Relaxed point defects in WMg3Cu4O8 (R-3m)

Each is one defect in a periodic cell, named by the atoms that it adds and removes. Nearby atoms may have rearranged, and its site needn't be the most stable one. Unless it was free, the lattice is the bulk crystal's, which may come from another functional.

One O vacancy (Cu24Mg18O47W6, charge +2), loosely relaxed in r2SCAN:
95
Lattice="3.0656 8.8495 -5.7019 9.1967 1.7699 5.7019 9.1967 -1.7699 -5.7019" pbc="T T T"
Cu 10.706 7.942 -8.573
Cu 13.823 7.933 -8.561
Cu 10.687 2.713 -8.498
Cu 12.28 5.35 -8.494
Cu 7.798 7.873 -8.535
Cu 16.728 7.915 -8.538
O 9.041 5.223 -6.798
O 15.475 5.219 -6.792
O 10.904 2.816 -6.7
O 12.263 5.296 -6.659
O 7.869 8.02 -6.723
O 10.705 7.977 -6.728
O 13.817 7.967 -6.715
O 16.631 8.02 -6.725
Mg 10.551 6.098 -6.016
Mg 13.97 6.093 -6.004
W 9.199 -1.762 -5.695
Mg 10.732 0.885 -5.722
Mg 9.153 3.526 -5.709
Mg 7.633 6.167 -5.716
Mg 16.887 6.173 -5.73
W 9.213 8.852 -5.651
W 12.261 3.555 -5.58
Mg 4.613 6.202 -5.608
W 15.303 8.832 -5.611
O 9.201 1.77 -4.763
O 7.763 -0.957 -4.696
O 10.628 -0.951 -4.686
O 6.122 1.885 -4.671
O 7.531 4.349 -4.675
O 17.001 4.372 -4.675
O 10.815 4.489 -4.679
O 13.705 4.487 -4.669
O 6.173 7.108 -4.74
O 9.32 7.145 -4.704
O 15.215 7.128 -4.688
O 18.349 7.108 -4.747
O 12.261 1.948 -4.598
O 4.752 4.336 -4.592
O 3.072 7.264 -4.605
Cu 15.291 1.758 -2.856
Cu 9.197 1.876 -2.936
Cu 7.63 4.43 -2.851
Cu 16.899 4.478 -2.857
Cu 6.23 7.05 -2.916
Cu 15.167 7.031 -2.858
Cu 9.417 7.067 -2.876
Cu 18.273 7.056 -2.923
Cu 13.638 9.544 -2.867
Cu 10.879 9.568 -2.878
Cu 12.187 1.722 -2.795
Cu 3.106 1.772 -2.816
Cu 6.169 1.756 -2.846
Cu 4.643 4.463 -2.784
Cu 10.812 4.58 -2.846
Cu 13.709 4.553 -2.837
Cu 12.116 7.259 -2.582
O 9.205 1.958 -1.105
O 9.261 6.95 -1.051
O 6.188 1.581 -1.023
O 12.198 1.571 -0.981
O 18.401 1.623 -1.046
O 3.108 1.794 -0.967
O 15.278 1.751 -1.012
O 7.8 4.51 -1.035
O 10.662 4.538 -1.018
O 13.864 4.503 -1.011
O 16.697 4.479 -1.047
O 4.448 4.579 -0.978
O 15.262 6.923 -1.033
O 10.875 9.773 -1.049
O 13.659 9.774 -1.043
O 12.268 7.071 -0.79
Mg 9.198 0.202 -0.357
Mg 3.068 -0.004 -0.051
Mg 15.324 -0.015 -0.069
Mg 16.839 2.642 -0.031
Mg 4.62 2.673 -0.002
Mg 7.685 2.694 0.018
Mg 10.728 2.69 0.023
Mg 13.777 2.65 -0.003
Mg 6.167 5.304 0.034
W 9.21 5.32 -0.019
W 15.309 5.292 0.006
Mg 12.264 5.292 0.134
Mg 10.725 7.979 0.109
O 10.702 0.742 1.007
O 7.677 0.762 0.993
O 6.128 3.529 0.997
O 12.266 3.493 1.045
O 9.209 3.69 1.031
O 4.782 0.788 1.075
O 13.63 0.764 1.078
O 10.57 6.118 1.102
Cu 9.224 3.584 2.849

One O vacancy (Cu24Mg18O47W6, charge +1, atomic moments summing to 0.7 μB), relaxed in r2SCAN:
95
Lattice="3.0656 8.8495 -5.7019 9.1967 1.7699 5.7019 9.1967 -1.7699 -5.7019" pbc="T T T"
Cu 13.828 7.938 -8.555
Cu 10.694 7.952 -8.565
Cu 10.709 2.668 -8.499
Cu 12.286 5.358 -8.491
Cu 7.818 7.93 -8.533
Cu 16.704 7.953 -8.536
O 9.053 5.233 -6.796
O 15.457 5.232 -6.787
O 10.895 2.803 -6.699
O 12.261 5.296 -6.658
O 7.862 8.033 -6.718
O 10.699 7.981 -6.717
O 13.821 7.976 -6.705
O 16.637 8.029 -6.721
Mg 10.561 6.109 -5.988
Mg 13.954 6.107 -5.972
Mg 10.726 0.884 -5.713
Mg 9.155 3.529 -5.714
Mg 7.631 6.177 -5.728
Mg 16.884 6.181 -5.736
W 12.259 3.557 -5.581
Mg 4.604 6.203 -5.599
W 15.305 8.842 -5.585
W 9.214 8.855 -5.611
O 9.196 1.775 -4.758
O 18.354 7.108 -4.75
O 7.762 -0.957 -4.692
O 10.626 -0.95 -4.683
O 6.121 1.892 -4.67
O 7.532 4.353 -4.681
O 16.995 4.371 -4.685
O 10.811 4.473 -4.686
O 13.704 4.475 -4.674
O 6.166 7.109 -4.74
O 9.291 7.145 -4.706
O 15.233 7.132 -4.688
O 12.263 1.948 -4.597
O 4.755 4.333 -4.591
O 3.07 7.268 -4.602
Cu 15.299 1.77 -2.858
Cu 9.183 1.865 -2.928
Cu 7.641 4.418 -2.858
Cu 16.887 4.443 -2.864
Cu 10.865 4.68 -2.855
Cu 15.043 7.038 -2.859
Cu 6.207 7.06 -2.913
Cu 9.52 7.068 -2.878
Cu 18.29 7.064 -2.923
Cu 10.934 9.436 -2.873
Cu 13.605 9.434 -2.863
Cu 6.143 1.716 -2.848
Cu 12.229 1.685 -2.799
Cu 3.109 1.792 -2.819
Cu 4.617 4.445 -2.786
Cu 13.658 4.668 -2.844
Cu 12.258 7.08 -2.629
O 9.203 1.941 -1.094
O 16.699 4.477 -1.053
O 9.262 6.955 -1.053
O 10.877 9.77 -1.051
O 6.175 1.577 -1.023
O 12.208 1.577 -0.984
O 18.394 1.63 -1.047
O 3.098 1.801 -0.968
O 15.284 1.758 -1.012
O 7.795 4.508 -1.042
O 10.663 4.536 -1.026
O 13.861 4.51 -1.018
O 4.449 4.571 -0.982
O 15.259 6.934 -1.034
O 13.659 9.776 -1.045
O 12.264 7.075 -0.789
Mg 9.195 0.185 -0.321
Mg 3.064 -0.002 -0.056
Mg 15.326 -0.013 -0.074
Mg 16.839 2.644 -0.021
Mg 4.622 2.674 -0.014
Mg 7.677 2.69 0.008
Mg 10.73 2.691 0.013
Mg 13.777 2.657 -0.013
Mg 6.161 5.308 0.025
W 9.211 5.324 -0.035
W 15.308 5.297 -0.006
Mg 12.261 5.301 0.138
Mg 10.73 7.977 0.107
O 7.664 0.779 0.999
O 10.719 0.766 1.009
O 6.127 3.534 0.994
O 12.267 3.502 1.04
O 9.206 3.692 1.024
O 4.759 0.804 1.077
O 13.645 0.779 1.08
O 10.565 6.115 1.101
Cu 9.2 3.597 2.846
W 9.196 1.774 5.695

One Mg vacancy (Cu24Mg17O48W6, charge -2), loosely relaxed in r2SCAN:
95
Lattice="3.0656 8.8495 -5.7019 9.1967 1.7699 5.7019 9.1967 -1.7699 -5.7019" pbc="T T T"
Cu 9.174 5.305 -8.532
Cu 12.257 5.33 -8.545
O 7.882 7.999 -6.79
O 10.834 2.775 -6.749
O 12.26 5.213 -6.728
O 9.171 5.315 -6.683
O 10.633 8.044 -6.722
O 13.911 8.024 -6.717
O 16.744 8.018 -6.717
O 15.331 5.32 -6.625
Mg 10.758 0.854 -5.736
W 6.139 3.532 -5.674
Mg 9.196 3.541 -5.703
W 12.253 3.55 -5.731
Mg 15.321 3.543 -5.667
Mg 4.629 6.22 -5.67
Mg 7.634 6.226 -5.669
Mg 10.717 6.233 -5.711
Mg 13.787 6.2 -5.67
Mg 16.866 6.198 -5.67
W 3.16 8.845 -5.703
Mg 18.439 8.845 -5.705
O 7.757 -0.96 -4.682
O 9.22 1.768 -4.725
O 6.134 1.869 -4.679
O 12.259 1.922 -4.685
O 4.702 4.297 -4.669
O 7.558 4.306 -4.656
O 10.844 4.377 -4.677
O 13.66 4.363 -4.658
O 12.272 7.081 -4.679
O 18.384 7.065 -4.676
O 3.072 7.207 -4.661
O 9.192 7.221 -4.66
O 10.508 -0.917 -4.614
O 16.99 4.35 -4.65
O 15.329 7.234 -4.644
O 6.131 6.812 -4.541
Cu 7.663 -0.883 -2.851
Cu 6.149 1.752 -2.86
Cu 9.216 1.775 -2.878
Cu 12.26 1.761 -2.875
Cu 15.317 1.771 -2.871
Cu 1.585 4.365 -2.863
Cu 4.607 4.433 -2.851
Cu 10.73 4.446 -2.867
Cu 13.801 4.427 -2.853
Cu 16.849 9.703 -2.871
Cu 10.749 -0.856 -2.833
Cu 13.761 -0.861 -2.833
Cu 16.854 4.413 -2.838
Cu 7.608 4.49 -2.839
Cu 6.139 6.959 -2.763
Cu 9.2 7.094 -2.843
Cu 12.278 7.073 -2.836
Cu 15.337 7.088 -2.829
O 3.063 2.038 -1.164
O 12.263 1.617 -1.06
O 10.599 4.502 -1.054
O 13.578 9.758 -1.09
O 6.125 1.645 -1.044
O 18.398 1.631 -1.047
O 9.205 1.786 -1.031
O 15.319 1.77 -1.028
O 7.772 4.502 -1.021
O 13.931 4.487 -1.046
O 16.745 4.476 -1.027
O 4.493 4.553 -1.033
O 15.331 6.93 -1.018
O 9.193 6.953 -1.025
O 12.281 7.079 -0.988
O 10.824 9.8 -1.022
W 6.036 0.011 0.003
Mg 9.153 0.005 -0.003
W 12.262 0.002 0.001
Mg 4.567 2.631 -0.037
Mg 7.651 2.626 0.002
Mg 16.873 2.618 0.003
Mg 10.724 2.654 -0.039
Mg 13.804 2.651 -0.035
W 9.197 5.311 0.001
Mg 12.269 5.307 -0.037
Mg 10.743 7.994 -0.007
O 12.258 3.53 0.92
O 7.576 0.82 1.019
O 10.847 0.835 1.013
O 13.681 0.828 1.014
O 6.113 3.541 0.984
O 9.201 3.667 1.02
O 10.621 6.12 1.021
O 4.814 0.863 1.087
Cu 7.672 0.886 2.849
Cu 10.761 0.885 2.83
Cu 9.202 3.512 2.836
Cu 12.249 3.655 2.761

One W vacancy (Cu24Mg18O48W5, charge -6), loosely relaxed in r2SCAN:
95
Lattice="3.0656 8.8495 -5.7019 9.1967 1.7699 5.7019 9.1967 -1.7699 -5.7019" pbc="T T T"
Cu 12.285 5.418 -8.514
Cu 10.775 7.914 -8.54
Cu 13.757 7.927 -8.526
O 10.884 2.809 -6.75
O 12.29 5.226 -6.688
O 9.199 5.318 -6.668
O 15.344 5.317 -6.666
O 7.863 8.02 -6.74
O 10.665 8.018 -6.712
O 13.86 8.014 -6.697
O 16.656 8.011 -6.737
Mg 10.659 0.751 -5.725
W 6.133 3.54 -5.702
Mg 9.192 3.53 -5.724
W 12.261 3.558 -5.696
Mg 7.657 6.21 -5.697
Mg 10.739 6.207 -5.698
Mg 13.801 6.203 -5.678
Mg 16.866 6.2 -5.68
Mg 4.53 6.326 -5.693
Mg 18.533 8.844 -5.707
O 6.121 1.917 -4.689
O 9.221 1.857 -4.683
O 12.319 1.963 -4.677
O 4.732 4.328 -4.667
O 16.966 4.313 -4.663
O 7.563 4.362 -4.671
O 10.842 4.391 -4.666
O 13.718 4.393 -4.664
O 12.261 7.078 -4.685
O 9.238 7.218 -4.651
O 18.315 7.032 -4.642
O 6.22 7.057 -4.642
O 15.3 7.215 -4.641
O 7.385 -0.725 -4.536
O 11.066 -0.681 -4.508
O 3.071 6.735 -4.494
Cu 4.606 -0.885 -2.852
Cu 13.792 -0.882 -2.853
Cu 6.203 1.651 -2.891
Cu 12.222 1.673 -2.88
Cu 3.112 1.79 -2.888
Cu 9.214 1.832 -2.862
Cu 15.271 1.785 -2.887
Cu 1.536 4.422 -2.852
Cu 7.669 4.427 -2.856
Cu 10.733 4.431 -2.853
Cu 4.562 4.562 -2.87
Cu 16.9 4.302 -2.837
Cu 13.798 4.422 -2.849
Cu 12.243 7.019 -2.845
Cu 6.188 7.067 -2.819
Cu 18.345 7.064 -2.818
Cu 9.259 7.184 -2.822
Cu 15.275 7.184 -2.815
O 18.395 2.117 -1.213
O 10.395 9.531 -1.199
O 14.083 9.573 -1.176
O 6.163 1.635 -1.063
O 12.228 1.635 -1.052
O 3.147 1.821 -1.063
O 15.243 1.795 -1.065
O 9.2 1.775 -1.02
O 4.497 4.541 -1.044
O 7.746 4.46 -1.04
O 10.622 4.462 -1.04
O 13.901 4.49 -1.034
O 16.732 4.523 -1.039
O 9.146 6.889 -1.027
O 15.344 6.932 -1.016
O 12.241 6.995 -1.025
Mg 2.928 0.008 0
W 6.156 0.003 -0.002
Mg 9.198 0.001 -0.004
W 12.239 0 0.002
Mg 16.935 2.525 -0.018
Mg 7.661 2.649 -0.027
Mg 10.724 2.646 -0.011
Mg 13.806 2.642 -0.008
Mg 4.597 2.653 -0.029
Mg 6.133 5.311 -0.002
W 9.202 5.295 -0.008
Mg 12.271 5.323 0.018
Mg 10.805 8.101 0.021
O 4.805 0.842 1.033
O 7.604 0.838 0.992
O 10.795 0.836 1.005
O 13.602 0.831 1.035
O 6.119 3.535 0.96
O 12.264 3.535 0.962
O 9.173 3.626 0.983
O 10.578 6.042 1.046
Cu 7.711 0.923 2.821
Cu 10.671 0.951 2.833
Cu 9.186 3.429 2.807

One W vacancy (Cu24Mg18O48W5, charge -5, atomic moments summing to 1 μB), loosely relaxed in r2SCAN:
95
Lattice="3.0656 8.8495 -5.7019 9.1967 1.7699 5.7019 9.1967 -1.7699 -5.7019" pbc="T T T"
Cu 12.286 5.414 -8.514
Cu 10.822 7.897 -8.549
Cu 13.725 7.91 -8.528
O 10.884 2.804 -6.751
O 12.288 5.224 -6.691
O 9.199 5.32 -6.674
O 15.342 5.319 -6.67
O 7.856 8.023 -6.741
O 10.666 8.016 -6.721
O 13.862 8.014 -6.701
O 16.659 8.017 -6.741
Mg 10.656 0.753 -5.724
W 6.133 3.541 -5.702
Mg 9.192 3.532 -5.723
W 12.258 3.552 -5.692
Mg 7.659 6.205 -5.695
Mg 10.741 6.205 -5.698
Mg 13.798 6.201 -5.677
Mg 16.866 6.198 -5.682
Mg 4.533 6.313 -5.688
W 15.31 8.848 -5.698
O 6.125 1.914 -4.689
O 9.219 1.853 -4.686
O 12.31 1.955 -4.674
O 4.733 4.329 -4.664
O 16.97 4.316 -4.665
O 7.562 4.36 -4.672
O 10.842 4.387 -4.667
O 13.713 4.388 -4.664
O 18.32 7.04 -4.651
O 12.261 7.08 -4.682
O 9.238 7.223 -4.657
O 6.217 7.06 -4.648
O 15.301 7.219 -4.643
O 7.41 -0.735 -4.536
O 11.035 -0.702 -4.506
O 3.074 6.763 -4.498
Cu 4.609 -0.885 -2.852
Cu 13.792 -0.882 -2.854
Cu 6.191 1.684 -2.888
Cu 12.226 1.695 -2.874
Cu 3.111 1.785 -2.882
Cu 9.213 1.835 -2.864
Cu 15.274 1.785 -2.883
Cu 1.536 4.422 -2.851
Cu 7.675 4.423 -2.857
Cu 10.733 4.429 -2.853
Cu 4.574 4.552 -2.866
Cu 16.886 4.319 -2.842
Cu 13.792 4.425 -2.848
Cu 12.243 7.015 -2.842
Cu 6.183 7.069 -2.822
Cu 18.346 7.071 -2.823
Cu 9.254 7.154 -2.832
Cu 15.295 7.151 -2.82
O 18.392 2.089 -1.209
O 10.428 9.552 -1.199
O 14.054 9.586 -1.176
O 6.163 1.632 -1.063
O 3.142 1.813 -1.054
O 15.244 1.792 -1.058
O 12.226 1.628 -1.048
O 9.201 1.772 -1.024
O 4.492 4.539 -1.042
O 7.751 4.465 -1.04
O 10.621 4.466 -1.039
O 13.902 4.492 -1.033
O 16.731 4.524 -1.042
O 9.155 6.896 -1.031
O 15.339 6.937 -1.017
O 12.242 6.999 -1.02
Mg 2.933 0.005 0.004
W 6.152 0.004 -0.006
Mg 9.198 0.001 -0.004
Mg 15.463 -0.003 -0.008
Mg 16.931 2.538 -0.022
Mg 10.722 2.648 -0.011
Mg 13.803 2.647 -0.009
Mg 4.598 2.655 -0.029
Mg 7.664 2.652 -0.029
Mg 6.133 5.311 -0.002
W 9.204 5.301 -0.013
Mg 12.271 5.32 0.018
Mg 10.807 8.099 0.022
O 4.803 0.837 1.035
O 7.602 0.839 0.997
O 10.795 0.837 1.015
O 13.607 0.829 1.038
O 6.12 3.534 0.965
O 12.262 3.533 0.969
O 9.176 3.628 0.984
O 10.578 6.048 1.048
Cu 7.744 0.938 2.824
Cu 10.626 0.966 2.842
Cu 9.186 3.433 2.807

One interstitial O atom (Cu24Mg18O49W6, charge -2), loosely relaxed in r2SCAN:
97
Lattice="3.0656 8.8495 -5.7019 9.1967 1.7699 5.7019 9.1967 -1.7699 -5.7019" pbc="T T T"
Cu 12.333 5.186 -8.562
Cu 9.273 5.406 -8.634
Cu 13.907 7.937 -8.562
Cu 16.772 7.919 -8.577
O 9.271 5.385 -6.814
O 7.754 8.038 -6.758
O 10.629 8.046 -6.772
O 10.877 2.759 -6.729
O 12.296 5.182 -6.71
O 15.323 5.34 -6.672
O 13.936 8.03 -6.731
O 16.695 8.016 -6.745
Mg 9.196 3.569 -5.817
Mg 7.664 6.209 -5.783
W 9.193 -1.756 -5.67
Mg 10.734 0.912 -5.749
Mg 10.743 6.227 -5.746
Mg 13.794 6.214 -5.682
Mg 16.858 6.207 -5.684
W 12.271 3.572 -5.624
W 15.329 8.85 -5.646
W 6.136 3.553 -5.253
O 6.129 1.625 -4.772
O 7.798 4.519 -4.757
O 18.405 7.12 -4.77
O 7.756 -0.941 -4.719
O 10.625 -0.927 -4.678
O 9.223 1.777 -4.743
O 12.27 1.892 -4.668
O 10.835 4.406 -4.679
O 4.474 4.516 -4.746
O 6.126 7.133 -4.691
O 12.258 7.119 -4.75
O 3.056 7.23 -4.682
O 9.212 7.262 -4.693
O 13.684 4.374 -4.576
O 16.977 4.375 -4.587
O 15.326 7.24 -4.579
O 6.141 3.535 -3.367
Cu 15.348 1.738 -2.952
Cu 4.718 -0.752 -2.902
Cu 7.466 -0.842 -2.911
Cu 6.111 1.496 -2.909
Cu 12.171 1.678 -2.86
Cu 9.257 1.801 -2.906
Cu 1.729 4.514 -2.87
Cu 10.529 4.469 -2.869
Cu 4.387 4.596 -2.88
Cu 7.899 4.591 -2.889
Cu 9.167 6.994 -2.873
Cu 12.206 7.162 -2.915
Cu 16.666 4.516 -2.759
Cu 6.12 7.164 -2.842
Cu 13.985 4.535 -2.749
Cu 15.314 6.9 -2.746
O 6.124 1.649 -1.064
O 18.41 1.641 -1.054
O 15.327 1.712 -1.134
O 9.206 1.794 -1.054
O 12.198 7.139 -1.096
O 10.883 9.826 -1.079
O 12.243 1.615 -1.038
O 3.068 1.784 -1.036
O 10.596 4.523 -1.023
O 4.453 4.559 -1.023
O 7.806 4.562 -1.031
O 9.168 6.954 -1.024
O 13.68 9.83 -1.045
O 13.976 4.551 -0.906
O 16.68 4.551 -0.915
O 15.329 6.898 -0.901
W 6.133 0.015 -0.053
Mg 9.197 0.023 -0.064
Mg 15.327 0.005 -0.104
Mg 4.599 2.68 -0.058
Mg 7.665 2.682 -0.078
Mg 13.799 2.67 -0.121
Mg 16.856 2.677 -0.116
Mg 12.27 5.332 -0.096
Mg 10.723 7.991 -0.058
Mg 13.798 7.977 -0.089
Mg 3.067 0.017 -0.023
Mg 10.729 2.678 -0.038
Mg 6.132 5.326 -0.026
W 9.192 5.344 0.057
O 6.138 3.552 0.916
O 4.728 0.838 1.01
O 7.554 0.843 0.982
O 10.819 0.837 1.018
O 13.704 0.826 0.988
O 12.241 3.532 0.972
O 9.186 3.665 1.018
O 10.619 6.171 1.027
Cu 7.747 0.894 2.797
Cu 10.659 0.967 2.832
Cu 9.2 3.457 2.826
Cu 12.235 3.52 2.812

One interstitial O atom (Cu24Mg18O49W6, charge -1, atomic moments summing to 1 μB), loosely relaxed in r2SCAN:
97
Lattice="3.0656 8.8495 -5.7019 9.1967 1.7699 5.7019 9.1967 -1.7699 -5.7019" pbc="T T T"
Cu 12.312 5.19 -8.567
Cu 9.264 5.387 -8.632
Cu 16.746 7.939 -8.561
O 9.261 5.376 -6.809
O 7.775 8.058 -6.754
O 10.599 8.061 -6.762
O 10.875 2.752 -6.736
O 12.289 5.183 -6.723
O 15.324 5.338 -6.689
O 13.935 8.037 -6.73
O 16.699 8.027 -6.734
Mg 9.206 3.567 -5.822
Mg 7.665 6.221 -5.809
W 9.195 -1.755 -5.666
Mg 10.728 0.909 -5.745
Mg 10.74 6.223 -5.749
Mg 13.791 6.214 -5.694
Mg 16.857 6.212 -5.697
W 12.272 3.57 -5.647
W 15.325 8.855 -5.639
W 6.152 3.558 -5.305
O 6.1 1.683 -4.763
O 7.778 4.521 -4.766
O 12.252 7.12 -4.752
O 18.406 7.111 -4.766
O 7.759 -0.933 -4.701
O 10.622 -0.928 -4.673
O 9.209 1.784 -4.747
O 12.262 1.903 -4.666
O 10.831 4.396 -4.676
O 4.529 4.462 -4.738
O 6.131 7.121 -4.704
O 3.064 7.223 -4.681
O 9.204 7.236 -4.681
O 13.678 4.372 -4.596
O 16.977 4.376 -4.598
O 15.323 7.237 -4.59
O 6.259 3.544 -3.292
Cu 10.828 -0.883 -2.857
Cu 4.7 -0.755 -2.891
Cu 7.506 -0.841 -2.893
Cu 6.037 1.564 -2.906
Cu 12.173 1.678 -2.861
Cu 9.254 1.79 -2.908
Cu 15.357 1.753 -2.939
Cu 1.742 4.485 -2.876
Cu 4.418 4.508 -2.872
Cu 10.563 4.458 -2.869
Cu 7.869 4.588 -2.906
Cu 9.159 7.001 -2.866
Cu 6.127 7.161 -2.855
Cu 12.218 7.164 -2.915
Cu 13.983 4.528 -2.778
Cu 16.675 4.512 -2.773
Cu 15.305 6.904 -2.765
O 6.109 1.626 -1.051
O 18.404 1.636 -1.051
O 15.33 1.726 -1.116
O 9.199 1.793 -1.059
O 12.214 7.134 -1.09
O 10.879 9.828 -1.064
O 12.242 1.618 -1.04
O 3.065 1.788 -1.038
O 4.454 4.541 -1.017
O 10.585 4.523 -1.04
O 7.811 4.563 -1.04
O 9.17 6.945 -1.031
O 13.676 9.828 -1.042
O 13.987 4.553 -0.94
O 16.678 4.554 -0.93
O 15.331 6.89 -0.922
Mg 9.196 0.023 -0.069
Mg 15.325 0.009 -0.087
Mg 7.658 2.684 -0.091
Mg 13.791 2.674 -0.131
Mg 16.852 2.674 -0.102
Mg 12.275 5.327 -0.112
Mg 10.726 7.988 -0.059
Mg 13.798 7.971 -0.079
Mg 3.062 0.017 -0.032
W 6.129 0.023 0.008
Mg 4.595 2.676 -0.044
Mg 10.727 2.675 -0.045
Mg 6.132 5.325 -0.032
W 9.194 5.342 0.076
O 6.141 3.551 0.925
O 4.71 0.839 1.03
O 7.558 0.848 0.999
O 10.818 0.842 1.023
O 13.7 0.838 1
O 12.242 3.544 0.962
O 9.188 3.666 1.017
O 10.632 6.163 1.02
Cu 7.77 0.914 2.811
Cu 10.648 0.958 2.835
Cu 9.203 3.451 2.827
Cu 12.24 3.542 2.807

One interstitial Mg atom (Cu24Mg19O48W6, charge +2), loosely relaxed in r2SCAN:
97
Lattice="3.0656 8.8495 -5.7019 9.1967 1.7699 5.7019 9.1967 -1.7699 -5.7019" pbc="T T T"
Cu 12.179 5.34 -8.59
O 10.842 2.709 -6.767
O 12.259 5.174 -6.781
O 10.602 8.038 -6.752
O 9.214 5.278 -6.736
O 15.329 5.357 -6.701
O 7.754 8.035 -6.735
O 13.914 8.049 -6.74
O 16.739 8.055 -6.735
W 12.278 3.537 -5.77
Mg 7.72 6.205 -5.806
Mg 7.684 0.863 -5.705
Mg 10.742 0.884 -5.716
Mg 9.228 3.546 -5.694
Mg 15.328 3.542 -5.702
Mg 10.736 6.187 -5.723
Mg 13.781 6.208 -5.706
Mg 16.875 6.214 -5.701
Mg 12.262 8.848 -5.696
O 7.808 -0.956 -4.674
O 10.615 -0.955 -4.678
O 9.196 1.763 -4.705
O 12.27 1.925 -4.695
O 6.131 1.976 -4.686
O 10.877 4.35 -4.699
O 13.676 4.354 -4.717
O 16.981 4.353 -4.717
O 12.254 7.073 -4.714
O 18.406 7.08 -4.717
O 3.072 7.21 -4.705
O 9.192 7.204 -4.705
O 15.325 7.233 -4.661
O 4.768 4.384 -4.625
O 7.506 4.382 -4.632
O 6.135 7.019 -4.615
Mg 6.146 5.359 -3.506
Cu 7.694 -0.881 -2.859
Cu 4.568 -0.808 -2.854
Cu 10.713 -0.837 -2.859
Cu 13.825 -0.817 -2.853
Cu 9.224 1.694 -2.861
Cu 6.106 1.794 -2.872
Cu 12.275 1.769 -2.876
Cu 15.343 1.765 -2.855
Cu 4.127 3.89 -2.866
Cu 8.149 3.873 -2.869
Cu 10.771 4.442 -2.885
Cu 19.89 4.445 -2.885
Cu 13.756 4.521 -2.899
Cu 16.884 4.488 -2.898
Cu 12.256 7.021 -2.875
Cu 15.307 6.987 -2.852
Cu 18.42 7.031 -2.878
Cu 9.262 7.113 -2.89
Cu 6.134 7.606 -2.775
O 6.12 1.628 -1.058
O 12.256 1.629 -1.054
O 18.405 1.63 -1.064
O 4.492 4.48 -1.101
O 7.767 4.49 -1.111
O 10.619 4.483 -1.068
O 13.874 4.497 -1.066
O 16.784 4.49 -1.065
O 9.197 6.951 -1.081
O 10.853 9.816 -1.052
O 3.07 1.764 -1.023
O 9.186 1.758 -1.023
O 15.337 1.795 -1
O 15.326 6.977 -1.012
O 12.251 7.05 -1.031
O 13.713 9.799 -1.032
W 15.33 5.248 -0.157
W 9.181 5.312 -0.072
Mg 13.743 7.974 -0.089
Mg 3.071 0.002 0
W 6.138 0.006 -0.018
W 12.257 0.009 0.009
Mg 15.328 0.01 0.003
Mg 13.777 2.631 -0.017
Mg 4.602 2.652 0.012
Mg 7.657 2.658 -0.002
Mg 10.722 2.656 -0.026
Mg 12.232 5.319 0.01
Mg 10.724 7.963 -0.026
O 4.717 0.811 1.031
O 7.529 0.815 1.025
O 10.844 0.836 1.031
O 13.673 0.833 1.035
O 6.135 3.544 0.996
O 12.267 3.54 0.994
O 9.189 3.694 0.994
O 10.579 6.122 1.002
Cu 7.636 0.956 2.837
Cu 10.74 0.967 2.845
Cu 9.186 3.533 2.813
Cu 12.24 3.468 2.838
W 9.198 1.775 5.67

One interstitial Mg atom (Cu24Mg19O48W6, charge +1, atomic moments summing to 0.9 μB), loosely relaxed in r2SCAN:
97
Lattice="3.0656 8.8495 -5.7019 9.1967 1.7699 5.7019 9.1967 -1.7699 -5.7019" pbc="T T T"
Cu 12.173 5.35 -8.589
Cu 10.762 7.948 -8.561
O 10.843 2.712 -6.767
O 12.261 5.179 -6.777
O 10.603 8.037 -6.752
O 9.227 5.286 -6.734
O 15.328 5.355 -6.706
O 7.756 8.035 -6.74
O 13.905 8.046 -6.744
O 16.743 8.051 -6.739
W 12.279 3.538 -5.766
Mg 7.713 6.198 -5.821
Mg 10.741 0.884 -5.723
Mg 9.222 3.543 -5.701
Mg 15.328 3.543 -5.693
Mg 10.736 6.187 -5.719
Mg 13.781 6.209 -5.704
Mg 16.873 6.214 -5.699
Mg 12.26 8.847 -5.7
O 7.797 -0.951 -4.676
O 10.63 -0.95 -4.684
O 9.204 1.76 -4.704
O 6.133 1.894 -4.686
O 12.271 1.917 -4.697
O 10.873 4.348 -4.696
O 13.677 4.356 -4.712
O 16.977 4.358 -4.71
O 12.25 7.076 -4.719
O 18.407 7.082 -4.719
O 3.078 7.199 -4.705
O 9.188 7.205 -4.704
O 15.323 7.229 -4.675
O 4.743 4.41 -4.614
O 7.525 4.406 -4.618
O 6.137 7.027 -4.617
Mg 6.139 5.366 -3.506
Cu 10.709 -0.834 -2.864
Cu 13.82 -0.81 -2.856
Cu 9.226 1.697 -2.862
Cu 15.338 1.746 -2.861
Cu 6.105 1.82 -2.867
Cu 12.275 1.769 -2.878
Cu 4.143 3.874 -2.853
Cu 8.13 3.876 -2.854
Cu 10.768 4.442 -2.882
Cu 19.891 4.444 -2.882
Cu 13.769 4.525 -2.892
Cu 16.884 4.51 -2.888
Cu 12.238 7.033 -2.877
Cu 15.319 7.017 -2.864
Cu 18.434 7.045 -2.878
Cu 9.263 7.106 -2.888
Cu 6.137 7.617 -2.779
O 6.122 1.627 -1.052
O 12.255 1.63 -1.056
O 18.407 1.633 -1.061
O 4.499 4.484 -1.089
O 7.76 4.49 -1.094
O 10.616 4.485 -1.066
O 13.86 4.494 -1.059
O 16.799 4.491 -1.057
O 9.193 6.953 -1.076
O 3.073 1.764 -1.026
O 9.185 1.759 -1.022
O 15.335 1.776 -1.014
O 15.33 6.991 -1.035
O 12.237 7.054 -1.033
O 10.852 9.81 -1.048
O 13.716 9.799 -1.037
W 9.18 5.312 -0.061
W 15.328 5.251 -0.108
Mg 13.749 7.967 -0.112
Mg 3.07 -0.001 -0.009
W 6.139 0.005 -0.017
W 12.257 0.008 0.006
Mg 15.33 0.007 -0.003
Mg 13.786 2.638 -0.024
Mg 16.875 2.639 -0.015
Mg 4.601 2.651 0.009
Mg 7.657 2.658 0
Mg 10.721 2.658 -0.029
Mg 12.238 5.316 0.002
Mg 10.724 7.963 -0.026
O 4.713 0.81 1.028
O 7.533 0.814 1.026
O 10.839 0.836 1.023
O 13.674 0.832 1.028
O 6.132 3.537 0.993
O 12.259 3.533 0.992
O 9.189 3.687 0.997
O 10.585 6.122 1.005
Cu 13.756 0.949 2.844
Cu 7.649 0.955 2.839
Cu 10.746 0.962 2.841
Cu 9.191 3.524 2.817
Cu 12.239 3.463 2.834
W 9.197 1.773 5.68
